Relaxed structures: Fm-3m Al(111) on Cmcm Gd3NbO7(010)

17 cells of Al(111) on 2 of Gd3NbO7(010), with [2-31] along [100]; the film is strained by +0.5% and −4.6% in the plane and +1.8% along its normal. The learned potential PET-MAD placed the film on the substrate, for up to three pairs of terminations. DFT then relaxed up to 6 Å on each side of the interface, with the rest of the substrate held and the rest of the film rigid, and the same atoms of each slab alone.

The interface (Al102Gd48Nb16O112), relaxed in r2SCAN+rVV10:
278
Lattice="7.4295 0 0 0 15.0244 0 0 0 50.4" pbc="T T F"
O 7.335 5.635 7.173
O 7.335 13.147 7.173
Gd 1.547 5.61 8.433
Gd 1.547 13.122 8.433
Gd 5.756 5.65 8.501
Gd 5.756 13.162 8.501
O 3.644 5.625 9.201
O 3.644 13.137 9.201
O 1.539 0.115 9.432
O 1.539 7.627 9.432
O 5.791 0.143 9.531
O 1.534 3.604 9.451
O 5.805 3.636 9.488
O 5.791 7.656 9.531
O 1.534 11.116 9.451
O 5.805 11.148 9.488
O 7.403 5.635 10.08
O 7.403 13.147 10.08
Nb 7.361 0.064 10.626
Nb 7.415 3.691 10.615
Nb 7.361 7.576 10.626
Nb 7.415 11.203 10.615
Gd 3.731 3.886 10.749
Gd 3.456 7.41 10.705
Gd 3.731 11.399 10.749
Gd 3.456 14.923 10.705
O 7.427 1.883 11.39
O 7.427 9.395 11.39
O 3.72 1.876 11.8
O 3.72 9.388 11.8
O 1.428 4.003 12.021
O 5.974 3.968 12.043
O 1.549 7.329 11.99
O 1.428 11.515 12.021
O 5.974 11.48 12.043
O 1.549 14.841 11.99
O 3.734 5.658 12.058
O 6.204 7.237 12.137
O 3.734 13.17 12.058
O 6.204 14.749 12.137
Gd 1.722 1.89 13.095
Gd 5.713 1.872 13.094
Gd 1.722 9.402 13.095
Gd 5.713 9.384 13.094
Gd 1.943 5.657 13.449
Gd 1.943 13.169 13.449
Gd 5.481 5.612 13.477
Gd 5.481 13.125 13.477
O 0 1.878 14.469
O 0 5.634 14.537
O 0 9.39 14.469
O 0 13.146 14.537
O 2.255 0.239 14.598
O 5.174 0.239 14.598
O 2.255 3.517 14.598
O 5.174 3.517 14.598
O 2.255 7.751 14.598
O 5.174 7.751 14.598
O 2.255 11.03 14.598
O 5.174 11.03 14.598
O 3.715 5.634 15.205
O 3.715 13.146 15.205
Gd 0 0 15.902
Nb 3.715 0 15.902
Gd 0 3.756 15.902
Nb 3.715 3.756 15.902
Gd 0 7.512 15.902
Nb 3.715 7.512 15.902
Gd 0 11.268 15.902
Nb 3.715 11.268 15.902
O 3.715 1.878 16.6
O 3.715 9.39 16.6
O 2.255 3.995 17.207
O 5.174 3.995 17.207
O 2.255 7.274 17.207
O 5.174 7.274 17.207
O 2.255 11.507 17.207
O 5.174 11.507 17.207
O 2.255 14.786 17.207
O 5.174 14.786 17.207
O 0 1.878 17.268
O 0 5.634 17.336
O 0 9.39 17.268
O 0 13.146 17.336
Gd 1.99 1.878 18.347
Gd 5.439 1.878 18.347
Gd 1.99 9.39 18.347
Gd 5.439 9.39 18.347
Gd 1.725 5.634 18.729
Gd 5.705 5.634 18.729
Gd 1.725 13.146 18.729
Gd 5.705 13.146 18.729
O 3.715 1.878 19.741
O 3.715 9.39 19.741
O 3.715 5.634 19.808
O 3.715 13.146 19.808
O 1.46 0.239 19.869
O 5.97 0.239 19.869
O 1.46 3.517 19.869
O 5.97 3.517 19.869
O 1.46 7.751 19.869
O 5.97 7.751 19.869
O 1.46 11.03 19.869
O 5.97 11.03 19.869
O 0 5.634 20.476
O 0 13.146 20.476
Nb 0 0 21.174
Gd 3.715 0 21.174
Nb 0 3.756 21.174
Gd 3.715 3.756 21.174
Nb 0 7.512 21.174
Gd 3.715 7.512 21.174
Nb 0 11.268 21.174
Gd 3.715 11.268 21.174
O 0 1.878 21.872
O 0 9.39 21.872
O 3.715 1.878 22.54
O 1.46 3.995 22.478
O 5.97 3.995 22.478
O 1.46 7.274 22.478
O 5.97 7.274 22.478
O 3.715 9.39 22.54
O 1.46 11.507 22.478
O 5.97 11.507 22.478
O 1.46 14.786 22.478
O 5.97 14.786 22.478
O 3.715 5.634 22.607
O 3.715 13.146 22.607
Gd 1.745 1.884 23.589
Gd 5.657 1.876 23.632
Gd 1.781 9.412 23.635
Gd 5.68 9.374 23.584
Gd 2.011 5.633 24.036
Gd 5.428 5.626 24.015
Gd 5.428 13.131 24.02
Gd 2.006 13.165 24.021
O 2.472 0.269 24.984
O 2.462 3.5 24.989
O 7.418 9.476 25.01
O 4.925 10.991 24.964
O 5.201 0.217 25.14
O 0.019 1.874 25.059
O 5.2 3.527 25.145
O 5.254 7.719 25.096
O 2.234 11.073 25.141
O 0.014 5.612 25.241
O 2.301 7.779 25.185
O 0.001 13.151 25.266
O 3.73 5.642 25.792
O 3.723 13.151 25.828
Gd 7.349 7.644 26.261
Gd 7.134 0.093 26.402
Gd 7.153 3.662 26.399
Gd 0.322 11.195 26.418
Nb 3.611 3.794 26.528
Nb 3.825 11.296 26.514
Nb 3.613 14.995 26.52
Nb 3.764 7.46 26.581
O 3.624 1.882 27.194
O 3.809 9.395 27.177
O 5.465 11.393 27.547
O 1.992 3.871 27.575
O 5.431 7.417 27.644
O 1.99 14.902 27.571
O 5.191 3.876 27.715
O 2.245 11.362 27.727
O 5.192 14.93 27.72
O 7.223 1.886 27.823
O 2.396 7.317 27.848
O 0.212 9.334 27.766
Gd 1.793 1.866 28.643
Gd 5.651 9.427 28.655
Gd 5.297 1.887 28.84
Gd 2.125 9.359 28.823
O 4.058 9.232 30.233
O 3.365 2.156 30.264
Al 2.801 3.469 31.509
Al 0.184 4.358 31.457
Al 4.915 5.238 31.515
Al 2.286 6.093 31.532
Al 7.036 6.996 31.455
Al 4.411 7.866 31.497
Al 6.223 12.278 31.483
Al 3.613 13.178 31.515
Al 1.004 14.069 31.479
Al 3.215 0.781 31.554
Al 0.54 1.673 31.639
Al 4.013 10.545 31.568
Al 1.439 11.417 31.572
Al 5.794 14.932 31.595
Al 6.76 9.675 31.68
Al 5.519 2.645 31.869
Al 1.764 8.684 31.851
Al 2.171 1.956 33.849
Al 6.473 5.464 33.829
Al 7.375 0.164 33.891
Al 4.749 1.057 33.946
Al 4.292 3.72 33.946
Al 1.68 4.595 33.871
Al 3.858 6.356 33.901
Al 6.025 8.121 33.879
Al 3.443 9.026 33.903
Al 5.59 10.783 33.895
Al 2.975 11.674 33.916
Al 0.353 12.541 33.863
Al 5.168 13.427 33.878
Al 2.553 14.308 33.895
Al 6.999 2.842 33.992
Al 1.204 7.213 33.961
Al 0.794 9.92 33.986
Al 1.531 0.473 36.228
Al 6.338 1.357 36.228
Al 3.716 2.241 36.228
Al 1.094 3.124 36.228
Al 5.901 4.008 36.228
Al 3.279 4.892 36.228
Al 0.657 5.776 36.228
Al 5.464 6.66 36.228
Al 2.842 7.544 36.228
Al 0.22 8.427 36.228
Al 5.027 9.311 36.228
Al 2.405 10.195 36.228
Al 7.212 11.079 36.228
Al 4.59 11.962 36.228
Al 1.968 12.846 36.228
Al 6.775 13.73 36.228
Al 4.153 14.614 36.228
Al 3.133 0.768 38.567
Al 0.511 1.651 38.567
Al 5.319 2.535 38.567
Al 2.696 3.419 38.567
Al 0.074 4.303 38.567
Al 4.881 5.187 38.567
Al 2.259 6.071 38.567
Al 7.067 6.954 38.567
Al 4.444 7.838 38.567
Al 1.822 8.722 38.567
Al 6.63 9.606 38.567
Al 4.007 10.489 38.567
Al 1.385 11.373 38.567
Al 6.193 12.257 38.567
Al 3.57 13.141 38.567
Al 0.948 14.025 38.567
Al 5.756 14.908 38.567
Al 7.333 0.179 40.902
Al 4.711 1.062 40.902
Al 2.089 1.946 40.902
Al 6.896 2.83 40.902
Al 4.274 3.714 40.902
Al 1.652 4.598 40.902
Al 6.459 5.481 40.902
Al 3.837 6.365 40.902
Al 1.215 7.249 40.902
Al 6.022 8.133 40.902
Al 3.4 9.017 40.902
Al 0.778 9.9 40.902
Al 5.585 10.784 40.902
Al 2.963 11.668 40.902
Al 0.341 12.552 40.902
Al 5.148 13.436 40.902
Al 2.526 14.319 40.902
Al 1.494 0.473 43.263
Al 6.301 1.357 43.263
Al 3.679 2.24 43.263
Al 1.057 3.124 43.263
Al 5.864 4.008 43.263
Al 3.242 4.892 43.263
Al 0.62 5.776 43.263
Al 5.427 6.659 43.263
Al 2.805 7.543 43.263
Al 0.183 8.427 43.263
Al 4.99 9.311 43.263
Al 2.368 10.195 43.263
Al 7.175 11.078 43.263
Al 4.553 11.962 43.263
Al 1.931 12.846 43.263
Al 6.738 13.73 43.263
Al 4.116 14.614 43.263

The strained slab of Fm-3m Al(111) alone (Al102), relaxed in r2SCAN+rVV10:
102
Lattice="7.4295 0 0 0 15.0244 0 0 0 25.6" pbc="T T F"
Al 3.208 0.807 6.996
Al 0.585 1.691 6.996
Al 5.393 2.575 6.996
Al 2.77 3.459 6.996
Al 0.148 4.343 6.996
Al 4.955 5.226 6.996
Al 2.333 6.11 6.996
Al 7.14 6.994 6.996
Al 4.518 7.878 6.996
Al 1.896 8.761 6.996
Al 6.704 9.645 6.996
Al 4.081 10.529 6.996
Al 1.459 11.413 6.996
Al 6.267 12.297 6.996
Al 3.645 13.181 6.996
Al 1.022 14.064 6.996
Al 5.83 14.948 6.996
Al 7.388 0.196 9.318
Al 4.766 1.08 9.318
Al 2.144 1.963 9.318
Al 6.951 2.847 9.318
Al 4.329 3.731 9.318
Al 1.707 4.615 9.318
Al 6.514 5.498 9.318
Al 3.892 6.382 9.318
Al 1.27 7.266 9.318
Al 6.077 8.15 9.318
Al 3.455 9.034 9.318
Al 0.833 9.918 9.318
Al 5.64 10.801 9.318
Al 3.018 11.685 9.318
Al 0.396 12.569 9.318
Al 5.203 13.453 9.318
Al 2.581 14.336 9.318
Al 1.536 0.501 11.627
Al 6.344 1.384 11.627
Al 3.722 2.268 11.627
Al 1.099 3.152 11.627
Al 5.907 4.036 11.627
Al 3.285 4.92 11.627
Al 0.662 5.803 11.627
Al 5.47 6.687 11.627
Al 2.847 7.571 11.627
Al 0.225 8.455 11.627
Al 5.033 9.338 11.627
Al 2.41 10.222 11.627
Al 7.218 11.106 11.627
Al 4.596 11.99 11.627
Al 1.974 12.874 11.627
Al 6.781 13.758 11.627
Al 4.159 14.641 11.627
Al 3.139 0.795 13.966
Al 0.517 1.679 13.966
Al 5.324 2.563 13.966
Al 2.702 3.447 13.966
Al 0.08 4.33 13.966
Al 4.887 5.214 13.966
Al 2.265 6.098 13.966
Al 7.072 6.982 13.966
Al 4.45 7.865 13.966
Al 1.828 8.749 13.966
Al 6.635 9.633 13.966
Al 4.013 10.517 13.966
Al 1.391 11.401 13.966
Al 6.198 12.284 13.966
Al 3.576 13.168 13.966
Al 0.954 14.052 13.966
Al 5.761 14.936 13.966
Al 7.339 0.206 16.301
Al 4.717 1.09 16.301
Al 2.095 1.974 16.301
Al 6.902 2.858 16.301
Al 4.28 3.741 16.301
Al 1.657 4.625 16.301
Al 6.465 5.509 16.301
Al 3.843 6.393 16.301
Al 1.22 7.277 16.301
Al 6.028 8.16 16.301
Al 3.406 9.044 16.301
Al 0.783 9.928 16.301
Al 5.591 10.812 16.301
Al 2.968 11.695 16.301
Al 0.346 12.579 16.301
Al 5.154 13.463 16.301
Al 2.531 14.347 16.301
Al 1.499 0.5 18.662
Al 6.306 1.384 18.662
Al 3.684 2.268 18.662
Al 1.062 3.152 18.662
Al 5.869 4.036 18.662
Al 3.247 4.919 18.662
Al 0.625 5.803 18.662
Al 5.433 6.687 18.662
Al 2.81 7.571 18.662
Al 0.188 8.454 18.662
Al 4.995 9.338 18.662
Al 2.373 10.222 18.662
Al 7.181 11.106 18.662
Al 4.558 11.99 18.662
Al 1.936 12.873 18.662
Al 6.744 13.757 18.662
Al 4.121 14.641 18.662
